Relaxed structures: P41212 Ti5Si4(100) on Fm-3m Cu(111)

1 cell of Ti5Si4(100) on 14 of Cu(111), with [010] along [2-31]; the film is strained by +0.0% and −4.8% in the plane and +1.4% along its normal. The learned potential PET-MAD placed the film on the substrate, for up to three pairs of terminations. DFT then relaxed up to 6 Å on each side of the interface, with the rest of the substrate held and the rest of the film rigid, and the same atoms of each slab alone.

The interface (84 Cu, 32 Si and 40 Ti atoms), relaxed in r2SCAN+rVV10:
156
Lattice="-1.262 6.5574 0 -11.3577 -2.1858 0 0 0 38.4" pbc="T T F"
Cu -10.095 -1.462 6.625
Cu -11.357 0.724 6.625
Cu -8.833 0.724 6.625
Cu -6.309 0.724 6.625
Cu -3.785 0.724 6.625
Cu -1.261 0.724 6.625
Cu -10.095 2.909 6.625
Cu -7.571 2.909 6.625
Cu -5.047 2.909 6.625
Cu -2.523 2.909 6.625
Cu -8.833 5.095 6.625
Cu -6.309 5.095 6.625
Cu -3.785 5.095 6.625
Cu -1.261 5.095 6.625
Cu -11.358 -0.734 8.653
Cu -8.834 -0.734 8.653
Cu -6.31 -0.734 8.653
Cu -10.096 1.452 8.653
Cu -7.572 1.452 8.653
Cu -5.048 1.452 8.653
Cu -2.524 1.452 8.653
Cu -11.358 3.638 8.653
Cu -8.834 3.638 8.653
Cu -6.31 3.638 8.653
Cu -3.786 3.638 8.653
Cu -1.262 3.638 8.653
Cu -5.048 5.824 8.653
Cu -2.524 5.824 8.653
Cu -11.353 -2.184 10.685
Cu -10.091 0.002 10.685
Cu -7.567 0.002 10.685
Cu -5.043 0.002 10.685
Cu -2.519 0.002 10.685
Cu -11.353 2.188 10.685
Cu -8.829 2.188 10.685
Cu -6.305 2.188 10.685
Cu -3.781 2.188 10.685
Cu -1.257 2.188 10.685
Cu -10.091 4.374 10.685
Cu -7.567 4.374 10.685
Cu -5.043 4.374 10.685
Cu -2.519 4.374 10.685
Cu -10.075 -1.456 12.724
Cu -11.351 0.712 12.679
Cu -8.782 0.729 12.704
Cu -1.299 0.761 12.701
Cu -10.047 2.922 12.699
Cu -2.559 2.896 12.747
Cu -6.316 5.09 12.715
Cu -3.819 5.076 12.691
Cu -1.267 5.092 12.666
Cu -7.565 -1.456 12.759
Cu -6.271 0.743 12.78
Cu -3.791 0.754 12.815
Cu -7.558 2.933 12.771
Cu -5.052 2.891 12.803
Cu -10.082 1.419 14.636
Cu -2.582 5.85 14.601
Cu -11.375 -0.818 14.72
Cu -3.826 -0.728 14.719
Cu -11.324 3.534 14.657
Cu -1.266 3.56 14.663
Cu -8.801 -0.669 14.808
Cu -6.283 -0.713 14.776
Cu -7.51 1.514 14.8
Cu -6.245 3.666 14.845
Cu -3.759 3.649 14.854
Cu -8.803 3.697 14.904
Cu -2.544 1.394 15.067
Cu -5.05 1.488 15.264
Cu -1.466 5.107 16.488
Cu -10.073 -1.673 16.594
Cu -11.271 0.709 16.605
Cu -8.992 2.005 16.674
Cu -3.832 5.566 16.71
Cu -7.426 0.07 16.84
Cu -4.992 -0.496 16.871
Cu -2.389 3.02 16.923
Cu -4.76 3.344 17.119
Cu -7.104 3.735 17.107
Cu -1.048 0.806 17.23
Si -9.258 4.427 17.591
Cu -3.409 1.147 17.92
Cu -5.919 1.473 18.138
Ti -11.066 2.716 18.124
Ti -9.588 -0.049 18.372
Si -2.424 4.83 18.714
Cu -4.86 5.317 18.859
Ti -8.309 2.421 19.034
Ti -1.06 2.612 19.155
Si -11.151 -1.923 19.27
Ti -6.486 -0.907 19.287
Si -6.039 3.463 19.408
Si -4.477 0.767 19.968
Si -10.404 1.631 20.186
Ti -2.029 0.226 20.327
Ti -10.09 4.234 20.253
Si -8.356 0.361 20.542
Ti -3.604 3.321 20.463
Si -7.79 3.738 21.12
Ti -1.082 4.865 21.287
Ti -10.624 -0.559 21.367
Ti -5.841 5.222 21.422
Ti -6.268 1.65 21.496
Si -1.627 2.305 21.681
Si -3.461 5.306 22.331
Ti -7.659 -1 22.425
Ti -9.322 2.172 22.482
Ti -3.579 1.03 22.566
Si -4.772 3.347 22.767
Si -11.06 4.214 22.812
Si -11.417 0.763 23.369
Si -5.533 -0.23 23.458
Ti -7.054 3.736 23.639
Ti -0.901 0.387 23.743
Si -7.496 1.08 23.834
Ti -2.524 3.441 23.777
Si -9.335 4.19 24.491
Ti -9.614 -0.259 24.825
Ti -5.289 1.929 24.766
Ti -11.317 2.745 24.825
Ti -4.793 5.35 24.769
Si -2.904 1.316 25.1
Ti -6.561 -0.761 25.838
Ti -8.215 2.372 25.789
Si -2.327 4.884 25.758
Ti -0.942 2.58 25.956
Si -11.107 -1.907 26.124
Si -6.102 3.734 26.219
Si -4.465 0.624 26.768
Si -10.328 1.597 26.788
Ti -10.082 4.198 26.995
Ti -3.63 3.194 27.118
Ti -1.997 0.182 27.187
Si -8.375 0.294 27.215
Si -7.805 3.825 27.892
Ti -0.989 4.813 28.025
Ti -10.578 -0.565 28.187
Ti -6.266 1.688 28.195
Ti -5.817 5.24 28.255
Si -1.613 2.323 28.471
Ti -9.207 2.067 29.014
Si -3.375 5.234 29.136
Ti -7.789 -0.943 29.241
Ti -3.585 1.005 29.316
Si -4.782 3.314 29.523
Si -10.945 3.998 29.612
Si -11.386 1.007 30.066
Si -5.64 -0.211 30.337
Ti -0.855 0.585 30.258
Ti -7.157 3.746 30.42
Si -7.469 1.243 30.686
Ti -2.487 3.316 30.668
Ti -4.798 5.307 31.24
Ti -5.102 2.017 31.555
Si -2.77 1.093 31.863

The strained slab of P41212 Ti5Si4(100) alone (32 Si and 40 Ti atoms), relaxed in r2SCAN+rVV10:
72
Lattice="-1.262 6.5574 0 -11.3577 -2.1858 0 0 0 28" pbc="T T F"
Si -9.294 4.475 6.851
Ti -11.114 2.756 7.231
Ti -9.641 -0.211 7.53
Ti -8.234 2.515 8.095
Si -2.245 4.735 8.118
Si -11.188 -1.975 8.445
Ti -1.035 2.542 8.351
Ti -6.42 -0.979 8.519
Si -5.998 3.502 8.718
Si -4.447 0.897 9.184
Si -10.357 1.618 9.243
Ti -10.081 4.212 9.449
Ti -2.104 0.095 9.521
Si -8.305 0.372 9.622
Ti -3.562 3.335 9.759
Si -7.771 3.704 10.325
Ti -10.577 -0.536 10.529
Ti -0.967 4.768 10.592
Ti -5.821 5.253 10.613
Ti -6.269 1.639 10.752
Si -1.593 2.216 10.884
Ti -7.651 -0.993 11.59
Si -3.432 5.282 11.568
Ti -9.33 2.157 11.658
Ti -3.571 1.017 11.804
Si -4.773 3.35 12.006
Si -11.048 4.235 12.022
Si -11.403 0.745 12.566
Si -5.537 -0.245 12.671
Ti -7.057 3.725 12.856
Ti -0.892 0.382 12.95
Si -7.497 1.069 13.041
Ti -2.505 3.408 12.979
Si -9.336 4.179 13.697
Ti -9.615 -0.271 14.032
Ti -5.289 1.918 13.973
Ti -11.318 2.733 14.032
Ti -4.793 5.338 13.976
Si -2.905 1.305 14.307
Ti -6.562 -0.773 15.045
Ti -8.216 2.361 14.996
Si -2.328 4.873 14.964
Ti -0.943 2.569 15.162
Si -11.108 -1.919 15.331
Si -6.102 3.723 15.426
Si -4.466 0.613 15.975
Si -10.328 1.585 15.995
Ti -10.083 4.187 16.202
Ti -3.631 3.182 16.325
Ti -1.998 0.171 16.394
Si -8.376 0.283 16.422
Si -7.806 3.814 17.099
Ti -0.99 4.801 17.232
Ti -10.579 -0.577 17.393
Ti -6.267 1.676 17.402
Ti -5.817 5.229 17.462
Si -1.614 2.311 17.678
Ti -9.207 2.056 18.221
Si -3.376 5.223 18.342
Ti -7.79 -0.955 18.448
Ti -3.586 0.993 18.523
Si -4.783 3.303 18.729
Si -10.946 3.987 18.819
Si -11.387 0.996 19.273
Si -5.641 -0.222 19.544
Ti -0.856 0.574 19.465
Ti -7.158 3.735 19.626
Si -7.47 1.231 19.892
Ti -2.488 3.305 19.874
Ti -4.799 5.295 20.447
Ti -5.103 2.006 20.761
Si -2.771 1.081 21.07

The interface (84 Cu, 32 Si and 40 Ti atoms), relaxed in r2SCAN+rVV10:
156
Lattice="-1.262 6.5574 0 -11.3577 -2.1858 0 0 0 38.4" pbc="T T F"
Cu -10.095 -1.462 6.972
Cu -11.357 0.724 6.972
Cu -8.833 0.724 6.972
Cu -6.309 0.724 6.972
Cu -3.785 0.724 6.972
Cu -1.261 0.724 6.972
Cu -10.095 2.909 6.972
Cu -7.571 2.909 6.972
Cu -5.047 2.909 6.972
Cu -2.523 2.909 6.972
Cu -8.833 5.095 6.972
Cu -6.309 5.095 6.972
Cu -3.785 5.095 6.972
Cu -1.261 5.095 6.972
Cu -11.358 -0.734 9
Cu -8.834 -0.734 9
Cu -6.31 -0.734 9
Cu -10.096 1.452 9
Cu -7.572 1.452 9
Cu -5.048 1.452 9
Cu -2.524 1.452 9
Cu -11.358 3.638 9
Cu -8.834 3.638 9
Cu -6.31 3.638 9
Cu -3.786 3.638 9
Cu -1.262 3.638 9
Cu -5.048 5.824 9
Cu -2.524 5.824 9
Cu -11.353 -2.184 11.032
Cu -10.091 0.002 11.032
Cu -7.567 0.002 11.032
Cu -5.043 0.002 11.032
Cu -2.519 0.002 11.032
Cu -11.353 2.188 11.032
Cu -8.829 2.188 11.032
Cu -6.305 2.188 11.032
Cu -3.781 2.188 11.032
Cu -1.257 2.188 11.032
Cu -10.091 4.374 11.032
Cu -7.567 4.374 11.032
Cu -5.043 4.374 11.032
Cu -2.519 4.374 11.032
Cu -7.577 -1.41 13.033
Cu -10.123 2.919 13.047
Cu -7.521 2.909 13.033
Cu -10.1 -1.455 13.081
Cu -11.339 0.711 13.059
Cu -6.268 0.716 13.085
Cu -3.796 0.693 13.102
Cu -1.266 0.734 13.076
Cu -8.834 0.768 13.054
Cu -2.557 2.901 13.087
Cu -6.313 5.071 13.108
Cu -3.792 5.073 13.124
Cu -1.272 5.114 13.052
Cu -5.018 2.903 13.18
Cu -8.799 3.669 14.904
Cu -7.493 1.451 15.048
Cu -1.248 3.63 14.989
Cu -8.867 -0.62 15.063
Cu -2.58 1.395 15.103
Cu -10.119 1.511 15.146
Cu -11.393 3.639 15.148
Cu -2.514 5.851 15.104
Cu -6.332 -0.771 15.174
Cu -11.328 -0.715 15.159
Cu -6.316 3.609 15.222
Cu -5.078 5.75 15.172
Cu -5.02 1.445 15.267
Cu -3.693 3.637 15.524
Cu -9.9 4.457 16.838
Cu -8.618 2.405 16.897
Cu -1.395 2.212 16.952
Cu -1.566 4.788 17.06
Cu -2.476 -0.248 17.191
Cu -5.098 -0.113 17.235
Cu -7.639 0.118 17.155
Cu -5.27 4.317 17.336
Cu -6.253 2.154 17.366
Cu -11.065 -1.768 17.52
Cu -10.159 0.445 17.481
Cu -3.778 1.941 17.542
Cu -7.68 4.336 18.183
Cu -10.497 2.721 18.321
Si -0.911 3.431 18.788
Ti -3.323 4.263 18.896
Ti -8.87 -1.242 19.096
Si -6.494 -0.081 19.217
Ti -1.737 1.05 19.264
Ti -8.118 1.882 19.333
Si -5.861 3.441 19.604
Ti -4.117 -0.537 19.87
Ti -12.238 3.551 19.949
Si -3.886 2.095 20.138
Ti -10.494 0.655 20.409
Si -9.763 3.316 20.551
Si -3.142 5.626 21
Si -8.062 -0.006 21.093
Ti -1.902 3.333 21.21
Ti -5.989 1.403 21.279
Ti -7.603 4.479 21.306
Si -0.481 0.994 21.501
Si -11.347 2.479 22.118
Ti -4.616 3.969 22.233
Ti -2.917 1.029 22.263
Ti -8.94 1.88 22.431
Ti -9.426 -1.573 22.473
Si -4.85 -0.453 22.589
Si -6.686 2.698 23.28
Ti -11.685 0.363 23.38
Ti -1.985 5.569 23.402
Ti -7.122 0.045 23.542
Si -8.642 4.015 23.713
Si -2.811 3.001 23.76
Si -3.164 -0.464 24.338
Si -9.426 0.475 24.422
Ti -10.623 2.772 24.587
Ti -4.893 1.607 24.709
Si -10.756 -1.477 24.79
Ti -6.537 4.754 24.756
Si -1.214 3.696 25.447
Ti -8.391 -1.446 25.722
Ti -7.923 2.119 25.725
Ti -1.862 1.166 25.781
Ti -3.591 4.302 25.781
Si -6.404 0.008 26.056
Si -5.827 3.449 26.685
Ti -12.175 3.6 26.74
Ti -10.562 0.583 26.782
Ti -4.12 -0.443 26.868
Si -3.869 2.141 27.059
Si -9.712 3.129 27.184
Si -8.098 0.1 27.737
Si -3.093 5.73 27.719
Ti -1.903 3.399 27.93
Ti -7.65 4.548 28.1
Si -0.495 1.101 28.15
Ti -5.985 1.423 28.165
Si -11.27 2.385 28.82
Ti -4.591 4.021 28.958
Ti -9.365 -1.617 29.058
Ti -2.865 1.079 29.086
Ti -8.908 1.872 29.272
Si -4.831 -0.448 29.373
Ti -1.864 5.678 29.937
Ti -11.738 0.275 30.185
Si -6.661 2.775 30.167
Ti -7.084 0.069 30.345
Si -2.765 3.246 30.529
Si -8.717 4.117 30.611
Si -4.272 5.904 30.993
Ti -4.678 1.451 31.079
Si -9.452 0.335 31.262
Ti -10.72 2.681 31.299
Si -10.637 -1.656 31.508
Ti -6.479 4.889 31.503

The strained slab of P41212 Ti5Si4(100) alone (32 Si and 40 Ti atoms), relaxed in r2SCAN+rVV10:
72
Lattice="-1.262 6.5574 0 -11.3577 -2.1858 0 0 0 25.92" pbc="T T F"
Si -1.035 3.409 6.459
Ti -3.364 4.281 6.839
Ti -8.87 -1.248 6.954
Ti -1.748 1.037 7.135
Si -6.596 -0.22 7.157
Ti -7.997 1.93 7.279
Ti -12.228 3.44 7.749
Si -5.796 3.506 7.662
Ti -4.161 -0.526 7.952
Si -3.886 2.088 8.033
Ti -10.539 0.685 8.151
Si -9.754 3.307 8.342
Si -3.118 5.635 8.884
Si -8.121 -0.011 8.956
Ti -1.901 3.329 9.077
Ti -6.01 1.379 9.172
Ti -7.624 4.485 9.235
Si -0.435 0.979 9.318
Si -11.339 2.468 9.965
Ti -2.879 1.007 10.165
Ti -4.605 4.009 10.177
Ti -8.941 1.885 10.292
Ti -9.411 -1.598 10.363
Si -4.859 -0.432 10.527
Ti -11.678 0.341 11.241
Si -6.691 2.679 11.179
Ti -1.972 5.549 11.291
Ti -7.139 0.031 11.434
Si -2.798 2.983 11.648
Si -8.643 3.997 11.611
Si -3.164 -0.478 12.222
Si -9.426 0.461 12.306
Ti -10.623 2.757 12.471
Ti -4.892 1.593 12.593
Ti -6.536 4.74 12.64
Si -10.756 -1.491 12.674
Si -1.213 3.681 13.331
Ti -8.391 -1.46 13.606
Ti -7.923 2.105 13.609
Ti -1.862 1.152 13.665
Ti -3.59 4.288 13.665
Si -6.404 -0.006 13.94
Si -5.827 3.435 14.569
Ti -12.174 3.586 14.624
Ti -10.561 0.568 14.666
Ti -4.12 -0.457 14.752
Si -3.869 2.127 14.943
Si -9.712 3.115 15.068
Si -8.098 0.086 15.621
Si -3.093 5.716 15.603
Ti -1.903 3.385 15.814
Si -0.495 1.087 16.034
Ti -5.984 1.409 16.049
Ti -7.649 4.534 15.984
Si -11.27 2.371 16.704
Ti -4.59 4.007 16.842
Ti -9.364 -1.632 16.942
Ti -2.864 1.064 16.97
Ti -8.907 1.858 17.156
Si -4.831 -0.462 17.257
Ti -1.864 5.664 17.821
Ti -11.737 0.261 18.069
Si -6.661 2.761 18.051
Ti -7.083 0.055 18.229
Si -2.764 3.232 18.413
Si -8.716 4.103 18.495
Si -4.272 5.89 18.877
Ti -4.678 1.437 18.963
Si -9.452 0.32 19.146
Ti -10.719 2.666 19.183
Si -10.636 -1.67 19.392
Ti -6.479 4.875 19.387

The interface (84 Cu, 32 Si and 40 Ti atoms), relaxed in r2SCAN+rVV10:
156
Lattice="-1.262 6.5574 0 -11.3577 -2.1858 0 0 0 38.4" pbc="T T F"
Cu -10.095 -1.462 6.85
Cu -11.357 0.724 6.85
Cu -8.833 0.724 6.85
Cu -6.309 0.724 6.85
Cu -3.785 0.724 6.85
Cu -1.261 0.724 6.85
Cu -10.095 2.909 6.85
Cu -7.571 2.909 6.85
Cu -5.047 2.909 6.85
Cu -2.523 2.909 6.85
Cu -8.833 5.095 6.85
Cu -6.309 5.095 6.85
Cu -3.785 5.095 6.85
Cu -1.261 5.095 6.85
Cu -11.358 -0.734 8.878
Cu -8.834 -0.734 8.878
Cu -6.31 -0.734 8.878
Cu -10.096 1.452 8.878
Cu -7.572 1.452 8.878
Cu -5.048 1.452 8.878
Cu -2.524 1.452 8.878
Cu -11.358 3.638 8.878
Cu -8.834 3.638 8.878
Cu -6.31 3.638 8.878
Cu -3.786 3.638 8.878
Cu -1.262 3.638 8.878
Cu -5.048 5.824 8.878
Cu -2.524 5.824 8.878
Cu -11.353 -2.184 10.91
Cu -10.091 0.002 10.91
Cu -7.567 0.002 10.91
Cu -5.043 0.002 10.91
Cu -2.519 0.002 10.91
Cu -11.353 2.188 10.91
Cu -8.829 2.188 10.91
Cu -6.305 2.188 10.91
Cu -3.781 2.188 10.91
Cu -1.257 2.188 10.91
Cu -10.091 4.374 10.91
Cu -7.567 4.374 10.91
Cu -5.043 4.374 10.91
Cu -2.519 4.374 10.91
Cu -10.075 -1.414 12.925
Cu -3.796 0.747 12.943
Cu -1.258 0.725 12.949
Cu -11.341 0.754 12.931
Cu -10.05 2.899 12.934
Cu -5.088 2.923 12.937
Cu -2.509 2.893 12.925
Cu -3.806 5.091 12.91
Cu -1.263 5.112 12.929
Cu -8.794 0.704 13.008
Cu -6.326 0.714 13.004
Cu -8.842 5.062 13.016
Cu -6.342 5.099 12.958
Cu -7.583 2.888 13.053
Cu -11.284 3.691 14.826
Cu -11.356 -0.657 14.935
Cu -3.789 -0.714 14.914
Cu -3.761 3.574 14.894
Cu -1.29 3.663 14.946
Cu -2.622 5.749 14.942
Cu -2.485 1.422 15.033
Cu -10.028 1.455 14.985
Cu -5.078 1.502 14.983
Cu -6.377 -0.761 15.06
Cu -6.344 3.688 15.067
Cu -8.805 -0.746 15.156
Cu -7.566 1.451 15.24
Cu -8.845 3.62 15.235
Cu -1.272 6.485 16.647
Cu -4.996 -0.039 16.848
Cu -11.348 2.309 16.774
Cu -4.806 4.417 16.856
Cu -3.704 2.179 16.996
Cu -10.147 0.069 17.054
Cu -1.263 2.369 17.128
Cu -6.286 2.425 17.189
Cu -2.447 0.07 17.252
Cu -7.491 0.134 17.461
Cu -8.886 2.235 17.471
Cu -10.239 4.44 17.488
Cu -7.718 4.433 17.452
Cu -2.433 4.512 17.935
Ti -0.218 0.692 18.828
Si -5.492 0.95 18.823
Si -4.42 3.12 18.944
Ti -5.783 5.209 19.005
Ti -11.176 1.722 19.106
Si -9.288 -0.318 19.187
Si -9.199 3.51 19.563
Si -2.485 -0.057 19.726
Ti -2.168 2.46 19.899
Ti -6.775 2.81 19.979
Si -1.719 5.184 20.219
Ti -6.968 -0.586 20.278
Si -11.225 -0.165 20.875
Ti -9.272 1.379 21.136
Ti -3.936 4.333 21.105
Ti -10.975 4.297 21.24
Ti -4.409 0.817 21.269
Si -6.308 4.846 21.485
Si -6.899 1.414 22.068
Ti -1.008 3.856 22.131
Ti -1.416 0.422 22.172
Ti -8.31 3.688 22.294
Si -8.226 -0.539 22.507
Si -3.129 2.534 22.55
Si -4.76 5.599 23.125
Si -10.25 2.425 23.194
Ti -10.503 -0.165 23.375
Ti -5.968 -0.471 23.507
Ti -5.597 3.037 23.481
Si -12.215 3.721 23.58
Si -1.422 2.481 24.222
Ti -8.238 1.454 24.5
Ti -9.995 4.591 24.498
Ti -3.404 1.035 24.556
Ti -2.963 4.589 24.556
Si -7.611 3.978 24.831
Ti -0.303 0.663 25.52
Si -5.772 0.989 25.489
Ti -11.268 1.901 25.57
Ti -5.649 5.242 25.687
Si -9.543 -0.174 25.944
Si -4.462 2.937 25.861
Si -2.412 -0.079 26.535
Si -9.184 3.285 26.505
Ti -2.165 2.505 26.713
Ti -7.086 -0.706 26.843
Ti -6.714 2.831 26.909
Si -1.726 5.154 26.959
Si -11.248 -0.126 27.629
Ti -4.436 0.897 27.764
Ti -3.965 4.37 27.859
Ti -9.267 1.321 27.972
Ti -10.996 4.303 27.984
Si -6.361 4.963 28.183
Si -6.836 1.286 28.816
Ti -1.374 0.413 28.89
Ti -8.287 3.641 29.047
Ti -1.043 3.862 28.954
Si -3.143 2.468 29.181
Si -8.233 -0.617 29.253
Si -4.787 5.799 29.817
Ti -5.577 3.169 29.96
Si -10.276 2.411 30.072
Ti -10.533 -0.207 30.181
Ti -5.984 -0.596 30.401
Si -12.186 3.807 30.5
Ti -3.05 4.362 30.877
Ti -8.142 1.384 30.982
Si -1.6 2.22 30.972
Ti -3.903 1.266 31.206
Ti -9.774 4.62 31.306
Si -7.431 3.741 31.628

The strained slab of P41212 Ti5Si4(100) alone (32 Si and 40 Ti atoms), relaxed in r2SCAN+rVV10:
72
Lattice="-1.262 6.5574 0 -11.3577 -2.1858 0 0 0 25.92" pbc="T T F"
Ti -0.356 0.785 6.508
Si -4.455 3.005 6.549
Si -5.281 0.835 6.574
Ti -6.006 5.04 6.724
Ti -11.083 1.77 6.941
Si -9.467 -0.379 6.994
Si -2.671 -0.015 7.311
Si -9.054 3.552 7.486
Ti -2.226 2.494 7.688
Si -1.751 5.231 7.822
Ti -6.671 2.697 7.87
Ti -6.983 -0.497 8.075
Si -11.269 -0.17 8.621
Ti -3.977 4.35 8.746
Ti -9.273 1.352 8.906
Ti -11.002 4.293 8.998
Ti -4.426 0.803 9.111
Si -6.335 4.832 9.244
Ti -1.04 3.895 9.829
Ti -1.462 0.417 9.876
Si -6.916 1.383 9.919
Ti -8.315 3.667 10.11
Si -8.252 -0.559 10.295
Si -3.154 2.577 10.307
Si -4.766 5.576 10.868
Si -10.284 2.409 10.961
Ti -10.538 -0.178 11.135
Ti -5.982 -0.499 11.287
Ti -5.615 3.035 11.259
Si -12.256 3.718 11.33
Si -1.45 2.47 11.986
Ti -3.432 1.024 12.321
Ti -8.266 1.444 12.265
Ti -10.024 4.58 12.262
Ti -2.991 4.578 12.321
Si -7.639 3.967 12.596
Ti -0.331 0.652 13.285
Si -5.801 0.978 13.253
Ti -11.296 1.89 13.334
Ti -5.677 5.232 13.452
Si -4.491 2.926 13.626
Si -9.572 -0.184 13.708
Si -2.441 -0.09 14.3
Si -9.213 3.274 14.269
Ti -2.193 2.494 14.478
Ti -7.115 -0.717 14.607
Ti -6.743 2.82 14.673
Si -1.755 5.143 14.724
Si -11.276 -0.136 15.393
Ti -4.464 0.886 15.528
Ti -3.993 4.359 15.624
Ti -9.295 1.31 15.737
Ti -11.024 4.292 15.749
Si -6.389 4.952 15.948
Si -6.864 1.275 16.581
Ti -1.402 0.403 16.655
Ti -1.071 3.851 16.719
Ti -8.315 3.631 16.811
Si -3.172 2.457 16.945
Si -8.262 -0.628 17.018
Si -4.815 5.788 17.582
Ti -5.605 3.158 17.725
Si -10.305 2.401 17.836
Ti -10.561 -0.218 17.946
Ti -6.012 -0.606 18.165
Si -12.214 3.796 18.264
Ti -3.078 4.352 18.641
Ti -8.17 1.373 18.747
Si -1.628 2.209 18.737
Ti -3.931 1.255 18.971
Ti -9.803 4.61 19.07
Si -7.459 3.73 19.393
